Relaxed crystal structures

MgIn2Se4 (P-42m), relaxed in r2SCAN+rVV10:
{"group": "P-42m", "cell": {"a": 5.78, "c": 5.882}, "sites": [["Mg", "1a", 0, 0, 0], ["In", "2f", 0.5, 0, 0.5], ["Se", "4n", 0.2687, 0.2687, 0.2279]]}

MgGa2Te4 (I-42m), relaxed in r2SCAN+rVV10:
{"group": "I-42m", "cell": {"a": 5.957, "c": 12.483}, "sites": [["Mg", "2a", 0, 0, 0], ["Ga", "4d", 0, 0.5, 0.25], ["Te", "8i", 0.2744, 0.2744, 0.1227]]}

MgIn2Se4 (I-42m), relaxed in r2SCAN+rVV10:
{"group": "I-42m", "cell": {"a": 5.778, "c": 11.762}, "sites": [["Mg", "2a", 0, 0, 0], ["In", "4d", 0, 0.5, 0.25], ["Se", "8i", 0.2693, 0.2693, 0.1139]]}

CaAl2Te4 (I422), relaxed in r2SCAN+rVV10:
{"group": "I422", "cell": {"a": 8.108, "c": 6.674}, "sites": [["Ca", "2a", 0, 0, 0], ["Al", "4c", 0, 0.5, 0], ["Te", "8j", 0.177, 0.677, 0.25]]}

MgIn2Se4 (P21/m), relaxed in r2SCAN+rVV10:
{"group": "P2_1/m", "cell": {"a": 7.095, "b": 4.091, "c": 13.234, "beta": 90.29}, "sites": [["In", "2e", 0.2422, 0.25, 0.4992], ["Mg", "2e", 0.0759, 0.75, 0.1929], ["In", "2e", 0.5895, 0.25, 0.1913], ["Se", "2e", 0.0835, 0.75, 0.3896], ["Se", "2e", 0.5814, 0.25, 0.3923], ["Se", "2e", 0.4103, 0.75, 0.1201], ["Se", "2e", 0.9198, 0.25, 0.1196]]}
